Relaxed structures from a DFT study of gaseous GaH(OiPr); name: hydrido(isopropoxo)gallium

They can include metastable forms and fragments. An ion may have rearranged or come apart. Learned potentials proposed many of the starting structures.

The neutral form of GaH(OiPr) (3 C, 1 Ga, 8 H and 1 O atoms, doublet), relaxed in ωB97X-D3(BJ):
13
pbc="F F F"
Ga -0.531 0.319 2.374
H 0.018 0.169 3.868
C -0.644 -1.13 -0.682
C 0.515 -0.237 -0.247
C 0.368 1.19 -0.768
O 0.667 -0.249 1.163
H -0.521 -2.144 -0.271
H -0.703 -1.203 -1.78
H -1.602 -0.72 -0.315
H 1.452 -0.66 -0.654
H 1.205 1.814 -0.418
H -0.575 1.636 -0.403
H 0.351 1.215 -1.869

The cation of GaH(OiPr) (3 C, 1 Ga, 8 H and 1 O atoms, charge +1, singlet), relaxed in ωB97X-D3(BJ):
13
pbc="F F F"
Ga -0.365 0.835 2.141
H -0.898 1.946 3.019
C -0.34 -1.416 -0.838
C 0.52 -0.419 -0.089
C 0.28 1.031 -0.486
O 0.241 -0.546 1.348
H -0.173 -2.432 -0.452
H -0.077 -1.406 -1.907
H -1.41 -1.171 -0.741
H 1.587 -0.67 -0.195
H 0.942 1.717 0.083
H -0.789 1.299 -0.332
H 0.483 1.232 -1.549

The anion of GaH(OiPr) (3 C, 1 Ga, 8 H and 1 O atoms, charge -1, singlet), relaxed in ωB97X-D3(BJ):
13
pbc="F F F"
Ga 1.354 -1.814 2.005
H 0.039 -1.032 2.841
C 0.597 1.324 -0.412
C 0.01 0.004 0.109
C -1.002 -0.571 -0.891
O 1.028 -0.914 0.351
H -0.189 2.077 -0.607
H 1.301 1.736 0.328
H 1.155 1.144 -1.348
H -0.538 0.225 1.052
H -1.824 0.138 -1.104
H -0.494 -0.82 -1.839
H -1.438 -1.499 -0.486
